Relaxed structures: Ru3Lu on amorphous HfSiO4

The learned potential PET-MAD made the oxide and the electrode by melting and quenching. DFT then relaxed the atoms toward forces of 0.1 eV/Å.

A periodic stack of oxide and electrode (Hf19Lu17O76Ru52Si19), relaxed in r2SCAN:
183
Lattice="10.5 0 0 0 10.5 0 0 0 26.0164" pbc="T T T"
O 5.218 4.19 0.123
O 7.085 8.288 0.142
Si 6.836 4.099 0.223
Si 3.621 4.422 0.413
O 3.357 8.557 0.403
Si 2.897 10.117 0.41
O 0.099 6.428 0.608
O 6.578 0.568 0.802
O 3.01 5.914 0.914
Si 10.381 10.491 0.982
O 9.512 9.201 1.245
O 3.889 0.554 1.3
O 5.296 6.883 1.277
O 1.506 10.252 1.334
Si 3.743 7.319 1.407
O 7.569 3.46 1.491
O 0.41 3.696 1.556
O 3.445 3.507 1.746
Hf 7.621 9.116 1.883
Si 5.395 0.591 1.986
O 10.182 1.121 2.131
Hf 0.564 5.488 2.29
Hf 9.256 2.956 2.353
O 5.572 9.546 2.574
O 3.312 7.771 2.905
O 5.535 1.668 3.131
O 7.628 7.599 3.115
Hf 1.546 1.047 3.266
O 9.39 4.741 3.333
O 8.028 10.472 3.323
Si 3.402 3.735 3.363
O 2.312 4.965 3.507
O 0.602 6.854 3.905
O 2.967 2.28 3.955
O 8.209 2.479 4.08
O 0.317 2.244 4.329
O 4.698 3.989 4.308
Hf 4.825 8.754 4.361
O 1.559 10.234 4.544
Si 8.011 0.919 4.582
O 4.779 6.724 4.645
Si 7.632 7.51 4.723
Hf 2.659 6.708 4.769
O 4.239 0.112 4.978
O 7.258 5.982 5.144
Hf 5.055 2.01 5.228
Hf 8.411 4.28 5.154
O 9.09 7.964 5.314
Si 10.368 6.984 5.373
O 6.612 8.619 5.357
O 9.235 0.583 5.642
O 6.752 0.871 5.58
O 3.271 8.44 5.682
Si 10.364 1.767 5.832
O 9.834 5.542 5.888
O 6.671 3.608 5.989
Hf 5.279 5.287 6.084
O 3.226 5.577 6.286
O 1.14 7.274 6.295
Hf 2.716 10.31 6.392
O 9.563 3.064 6.464
O 1.084 1.244 6.746
Lu 7.263 9.823 7.27
Ru 3.946 3.275 7.876
Lu 10.42 4.732 7.856
Lu 2.623 6.972 7.958
Ru 4.623 0.984 8.177
Lu 6.898 3.098 8.178
Ru 6.311 6.734 8.377
Lu 1.63 1.802 8.833
Ru 3.252 9.594 9.045
Ru 4.907 5.01 9.341
Ru 5.763 8.989 9.252
Ru 0.738 8.855 9.418
Ru 8.406 7.935 9.621
Ru 2.279 4.658 9.75
Ru 7.928 5.118 9.707
Ru 6.619 0.81 9.998
Ru 10.461 6.497 9.989
Ru 10.033 3.625 10.213
Lu 9.43 0.439 10.292
Ru 4.022 7.27 10.344
Lu 4.359 2.39 10.638
Ru 6.394 6.933 10.945
Ru 7.801 2.735 11.041
Ru 1.958 10.275 11.042
Ru 1.89 7.173 11.395
Ru 1.743 2.487 11.542
Ru 7.269 9.245 11.478
Ru 6.177 4.508 11.639
Ru 4.478 9.706 11.576
Ru 0.883 4.888 11.903
Ru 10.392 8.89 11.921
Ru 3.6 4.96 11.983
Lu 8.807 6.128 12.227
Ru 6.016 1.242 12.49
Ru 9.902 2.677 12.553
Ru 4.502 7.306 12.837
Ru 3.419 0.993 13.107
Ru 0.751 0.613 13.161
Ru 2.3 8.967 13.258
Lu 8.363 0.261 13.619
Ru 7.723 3.392 13.633
Ru 7.155 7.91 13.589
Ru 5.007 3.259 13.728
Ru 1.304 6.464 13.834
Ru 6.182 5.653 13.873
Lu 2.136 3.331 14.147
Ru 10.065 4.621 14.301
Ru 10.105 8.171 14.277
Lu 5.137 9.635 14.333
Ru 3.638 5.944 14.784
Ru 9.872 2.059 15.117
Ru 8.403 6.13 15.164
Ru 2.253 0.171 15.269
Ru 4.347 1.619 15.733
Ru 7.37 1.907 15.844
Ru 6.384 4.134 15.807
Ru 7.994 8.936 15.776
Ru 10.456 10.162 15.774
Ru 2.611 7.901 15.866
Ru 1.316 5.267 16.148
Ru 3.979 3.963 16.226
Lu 5.798 7.162 16.356
Ru 6.291 10.41 16.663
Ru 3.902 9.714 16.869
Lu 9.219 4.043 16.979
Lu 10.361 7.533 17.058
Lu 1.851 2.253 17.308
Lu 8.961 0.687 17.84
Lu 3.045 5.819 18.028
O 9.105 4.567 19.176
O 9.284 7.328 19.357
O 2.044 2.627 19.645
O 6.894 5.92 19.814
Si 8.495 5.899 19.843
O 9.855 1.271 19.89
Hf 0.038 3.237 19.866
O 3.695 4.727 20.029
O 5.912 3.014 20.733
Si 2.72 3.643 20.743
O 7.468 0.836 20.776
Hf 5.62 4.949 21
Si 9.749 7.594 20.977
O 0.814 7.827 21.163
Si 8.957 1.294 21.256
O 1.297 4.293 21.343
O 9.186 6.068 21.351
Si 6.219 1.639 21.499
O 9.107 2.946 21.548
O 8.817 8.671 21.745
O 4.886 0.804 21.803
O 3.319 3.097 22.181
O 4.532 6.117 22.213
O 9.627 0.621 22.537
O 6.924 4.893 22.544
O 2.071 10.223 22.494
O 6.459 7.902 22.556
Hf 2.005 8.149 22.765
O 7.033 2.033 22.916
Hf 3.426 1.14 23.134
Si 7.862 8.5 23.099
Hf 8.255 3.789 23.225
Si 5.087 7.296 23.168
O 3.908 8.393 23.211
Hf 1.567 4.137 23.494
O 1.401 2.115 23.582
O 1.563 6.278 23.623
Hf 0.55 0.287 23.843
O 7.53 9.895 23.873
O 10.07 4.624 23.995
O 8.652 7.408 24.014
O 0.634 8.643 24.148
O 4.904 1.138 24.485
Hf 10.351 6.701 24.713
O 5.374 6.788 24.681
Hf 6.756 0.988 24.761
O 2.501 0.178 24.983
O 7.423 3.111 25.041
O 2.771 4.06 25.11
O 10.086 0.632 25.56
O 7.324 5.634 26.013
Si 6.298 6.924 25.995

A periodic stack of oxide and electrode (Hf19Lu17O76Ru52Si19), relaxed in r2SCAN:
183
Lattice="10.5 0 0 0 10.5 0 0 0 26.4421" pbc="T T T"
Si 9.297 6.707 0.079
O 6.2 1.075 0.361
O 5.609 6.483 0.387
O 8.928 8.289 0.396
Si 1.702 7.081 0.475
O 3.893 10.43 0.633
O 9.288 0.728 0.705
Hf 5.811 3.141 0.728
O 6.076 9.022 0.804
O 4.146 4.436 1.069
O 1.655 8.591 1.069
Si 5.388 10.421 1.224
Hf 2.145 0.221 1.493
O 9.028 6.062 1.573
Si 5.636 7.62 1.554
O 0.178 3.792 1.816
O 1.835 6.156 1.85
O 2.65 2.033 2.049
Hf 2.117 3.94 1.971
O 4.179 7.768 2.209
Si 9.322 0.775 2.331
O 6.603 3.937 2.462
O 6.826 7.342 2.587
Hf 8.984 4.164 2.734
O 5.458 0.244 2.779
O 0.408 0.494 2.796
Hf 8.631 8 2.758
O 8.509 9.95 2.776
O 8.79 2.175 2.916
Hf 2.376 7.676 3.131
O 2.674 9.745 3.354
O 0.364 8.063 3.655
O 2.139 4.203 3.912
O 4.936 5.55 3.939
Si 5.884 4.2 3.981
O 9.726 5.028 4.329
O 5.048 2.916 4.449
Hf 4.745 10.051 4.471
Hf 1.381 0.334 4.665
O 8.611 7.995 4.744
O 5.232 8.196 4.747
O 2.994 6.993 4.846
O 7.115 4.609 4.934
Si 4.604 6.724 5.028
O 0.903 2.154 5.075
Si 10.156 8.159 5.159
O 3.229 0.641 5.346
Si 1.734 3.542 5.309
O 5.821 0.448 5.825
O 0.125 9.635 5.764
Si 10.02 5.375 5.904
O 0.086 6.91 6.073
Hf 4.594 2.066 6.331
O 2.96 3.316 6.341
O 0.797 4.44 6.319
O 5.145 6.276 6.506
O 8.8 5.116 6.905
Hf 6.774 5.037 6.962
O 6.079 3.207 7.075
Ru 5.815 9.918 7.656
Lu 9.845 0.201 7.776
Ru 4.983 7.79 8.176
Lu 2.003 3.622 8.379
Ru 3.906 0.941 8.813
Lu 6.698 2.121 8.856
Ru 2.948 8.778 8.928
Ru 1.195 7.024 9.122
Ru 7.718 9.448 9.056
Ru 8.307 4.83 9.18
Ru 1.524 0.895 9.418
Ru 9.123 7.278 9.421
Ru 10.027 2.512 9.709
Ru 6.607 6.989 9.722
Ru 0.045 9.348 9.938
Ru 0.298 5.052 10.147
Ru 4.25 2.945 10.208
Lu 5.359 9.787 10.541
Ru 8.315 0.711 10.61
Ru 5.892 4.702 10.701
Lu 3.38 6.396 10.671
Ru 7.899 3.235 11.035
Ru 2.342 9.358 11.145
Ru 1.833 3.169 11.237
Ru 8.48 5.935 11.53
Ru 0.242 7.285 11.477
Ru 8.456 8.52 11.453
Ru 3.287 1.022 11.703
Lu 0.19 0.747 11.979
Ru 5.936 1.944 12.049
Ru 5.955 7.312 12.169
Ru 10.051 3.663 12.255
Ru 4.006 3.438 12.702
Ru 1.611 5.202 12.7
Ru 4.276 8.873 12.943
Ru 8.325 1.954 13.153
Lu 6.925 4.488 13.521
Lu 6.884 10.031 13.485
Lu 1.771 7.875 13.695
Ru 9.759 8.957 13.697
Ru 9.764 5.805 13.758
Lu 4.184 5.971 13.846
Ru 7.862 7.357 13.872
Ru 4.358 0.931 13.97
Ru 1.923 10.477 14.067
Lu 1.684 2.677 14.336
Ru 9.804 0.639 14.673
Ru 9.463 3.547 14.803
Ru 4.716 3.304 15.118
Ru 6.847 1.909 15.155
Ru 1.516 5.428 15.189
Ru 5.988 7.792 15.421
Ru 3.742 9.335 15.444
Ru 10.433 7.263 15.858
Ru 5.761 0.03 16.15
Ru 3.28 7.024 16.16
Ru 1.095 9.39 16.241
Ru 3.307 1.413 16.322
Ru 5.267 5.382 16.262
Lu 8.405 9.293 16.428
Lu 8.253 5.538 16.494
Ru 2.978 4.25 16.745
Ru 8.642 2.044 16.765
Ru 0.427 1.09 16.947
Ru 0.218 3.964 16.976
Lu 5.591 2.604 17.776
Si 1.937 2.563 18.019
Lu 1.352 6.453 18.113
Lu 3.284 9.755 18.194
Lu 9.676 2.693 19.285
O 2.775 7.881 19.268
O 1.624 2.478 19.738
O 5.046 2.97 19.75
O 3.884 0.038 20.066
Si 3.061 7.233 20.672
O 1.789 6.176 20.847
O 4.502 6.512 20.907
O 7.597 2.8 20.974
Hf 5.616 3.13 21.492
O 10.137 2.038 21.572
Hf 1.637 2.131 21.645
Hf 4.01 10.425 21.923
O 2.996 8.291 21.97
O 3.756 2.1 22.217
O 6.601 5.412 22.245
O 1.901 0.171 22.319
Si 1.21 5.528 22.25
Si 5.082 5.968 22.337
O 5.734 9.428 22.287
O 8.226 10.329 22.258
O 1.686 4.005 22.445
O 10.123 5.737 22.396
Hf 8.365 1.793 22.465
O 4.354 4.508 22.506
O 6.198 1.665 22.907
O 7.843 7.745 22.892
Si 7.219 9.231 22.892
Hf 8.357 5.87 23.272
O 2.07 6.266 23.422
O 4.61 7.032 23.486
Si 3.055 7.546 23.492
O 8.338 3.72 23.713
O 1.679 2.091 24.04
O 3.932 0.155 24.135
Hf 3.446 3.505 24.104
Hf 1.753 10.406 24.299
O 2.45 8.576 24.52
O 7.054 9.658 24.531
Hf 5.671 0.816 24.638
O 10.331 9.914 24.587
O 8.183 1.451 24.718
O 4.505 4.937 24.984
Si 8.535 2.993 25.168
O 8.535 6.119 25.228
O 4.802 2.522 25.276
Si 1.105 2.51 25.536
O 10.105 3.05 25.538
Hf 8.783 10.028 25.692
O 2.152 3.658 25.933
O 0.378 6.649 26.119
O 3.041 6.641 26.138
O 1.378 1.013 26.18
O 7.572 3.512 26.351
Si 4.296 5.655 26.383

A periodic stack of oxide and electrode (Hf19Lu17O76Ru52Si19), relaxed in r2SCAN:
183
Lattice="10.5 0 0 0 10.5 0 0 0 26.4866" pbc="T T T"
O 9.59 3.561 0.037
Hf 1.927 9.089 0.038
O 4.195 9.774 0.18
O 2.078 3.189 0.316
Si 9.06 8.847 0.448
Hf 7.864 4.102 0.743
O 8.753 10.426 0.77
O 1.686 0.291 0.903
O 4.501 1.706 1.083
Hf 0.411 4.477 1.136
O 5.928 7.199 1.181
O 2.758 7.803 1.328
O 7.372 2.133 1.691
Hf 2.355 1.864 1.774
O 9.017 7.993 1.808
Si 7.737 0.519 1.87
O 6.017 4.43 1.867
O 9.088 5.103 2.013
Hf 4.87 8.779 2.039
O 6.287 10.323 1.95
O 0.627 2.84 2.445
O 0.966 6.148 2.417
Hf 5.493 2.624 2.739
Si 2.221 7.172 2.866
O 3.507 3.082 3.014
O 3.664 9.909 3.139
O 3.909 6.955 3.161
O 1.384 8.633 3.241
O 8.604 0.411 3.295
Hf 5.809 5.978 3.323
Hf 9.485 6.779 3.256
O 6.061 8.217 3.598
O 1.773 0.899 3.806
O 7.655 6.32 3.971
Si 2.279 9.811 3.95
Hf 10.369 2.049 4.206
O 6.221 3.944 4.283
O 5.03 1.585 4.42
O 8.646 2.91 4.481
O 8.972 8.46 4.516
O 2.083 6.638 4.612
Si 8.788 10.059 4.713
Hf 3.152 2.532 5.007
O 10.011 5.742 5.044
O 10.057 0.353 5.336
O 1.087 3.092 5.332
Si 7.349 3.384 5.325
O 5.434 6.433 5.327
Hf 6.954 7.907 5.376
O 2.529 9.302 5.471
O 7.387 10.03 5.567
O 3.319 4.313 5.653
Hf 3.686 7.442 5.717
Hf 1.51 5.194 5.896
Hf 5.476 0.501 6.177
O 6.78 2.22 6.314
O 3.395 1.146 6.412
O 7.886 4.503 6.374
Si 9.082 5.605 6.395
O 5.258 8.828 6.355
O 8.334 6.98 6.87
O 10.289 5.155 7.398
Lu 1.758 10.356 7.371
Ru 3.125 6.073 7.879
Ru 4.292 0.959 8.42
Lu 6.573 2.851 8.43
Lu 4.674 8.72 8.588
Ru 1.873 7.799 8.82
Ru 5.239 5.26 8.867
Lu 8.986 7.135 9.145
Lu 0.917 4.486 9.157
Ru 9.616 1.675 9.616
Ru 3.742 3.492 9.574
Ru 10.429 9.914 9.722
Lu 7.361 10.226 9.752
Ru 1.948 1.661 9.993
Ru 2.52 9.775 10.303
Ru 8.772 3.972 10.417
Ru 4.897 1.039 10.716
Ru 6.65 5.127 10.784
Ru 6.399 7.755 10.783
Lu 3.756 6.43 10.855
Ru 0.906 7.742 11.144
Ru 7.104 2.127 11.162
Ru 0.243 2.649 11.595
Ru 10.332 5.551 11.621
Ru 9.101 8.725 11.584
Ru 4.73 9.338 11.61
Ru 4.91 3.459 11.823
Ru 2.385 3.97 11.757
Ru 8.813 0.768 12.095
Ru 8.139 6.514 12.205
Ru 0.629 10.313 12.211
Lu 2.881 1.44 12.7
Ru 2.608 8.688 12.79
Ru 2.276 6.176 13.114
Lu 8.142 3.785 13.231
Lu 6.976 9.19 13.39
Ru 5.438 5.093 13.459
Ru 4.698 7.421 13.646
Ru 0.531 4.325 13.742
Ru 5.559 1.76 13.828
Ru 10.456 1.707 13.924
Lu 10.322 7.316 14.081
Ru 3.231 3.987 14.23
Ru 7.8 1.328 14.346
Ru 9.555 9.898 14.341
Ru 4.388 9.971 14.356
Ru 7.308 6.286 14.57
Ru 1.74 10.339 14.631
Ru 2.761 7.663 15.269
Ru 3.73 1.562 15.631
Ru 1.408 2.779 15.617
Ru 9.403 5.01 15.59
Ru 5.667 3.513 15.686
Ru 1.634 5.527 15.739
Ru 4.607 5.872 15.76
Ru 5.714 8.266 15.835
Ru 7.964 3.178 16.1
Ru 8.139 8.548 16.076
Ru 9.417 0.971 16.392
Ru 0.635 8.89 16.447
Lu 6.299 0.466 16.58
Ru 3.141 9.636 16.651
Ru 1.357 0.829 17.056
Lu 7.039 5.947 17.334
Lu 3.408 3.714 17.438
Ru 9.828 6.703 17.364
Lu 10.384 3.655 17.86
Lu 1.933 6.887 18.104
Lu 9.386 9.516 18.299
O 1.645 4.594 18.938
Si 9.357 6.05 19.582
O 9.029 4.263 19.713
O 3.682 3.488 19.881
O 8.013 9.709 20.029
Si 2.371 4.383 20.344
O 7.96 6.717 20.292
O 5.923 0.898 20.372
O 6.531 3.743 20.422
O 8.399 1.825 20.592
Si 8.101 3.431 20.744
Si 7.448 0.532 20.794
O 2.796 5.867 20.882
Hf 5.11 2.6 20.988
O 10.276 5.958 21.025
O 1.553 3.593 21.501
Hf 7.875 8.238 21.511
O 2.47 8.329 21.738
Si 2.589 6.795 22.217
O 8.277 3.737 22.317
O 7.522 10.363 22.32
O 2.26 1.295 22.546
O 6.29 7.725 22.512
O 9.504 7.923 22.518
O 3.885 3.375 22.638
Si 10.167 6.427 22.58
O 6.019 2.143 22.81
Si 2.292 2.885 22.765
Hf 2.773 9.901 22.901
O 1.239 6.386 23.058
O 3.939 6.575 23.122
O 4.686 9.949 23.112
O 6.277 5.25 23.357
Si 5.502 6.75 23.502
Si 7.862 4.589 23.629
O 9.113 5.641 23.63
Hf 6.183 0.407 23.775
O 1.737 3.421 24.173
Hf 5.202 3.427 24.294
O 2.24 9.304 24.584
O 7.27 3.566 24.802
O 4.584 1.622 24.997
O 5.65 7.231 25.025
O 3.874 4.455 25.291
Si 2.286 4.197 25.513
O 6.441 0.339 25.745
O 1.352 5.384 26.044
O 7.82 8.308 26.004
O 7.483 5.715 26.158
Si 6.732 7.122 26.26
O 0.012 8.693 26.277
Si 4.96 0.673 26.372
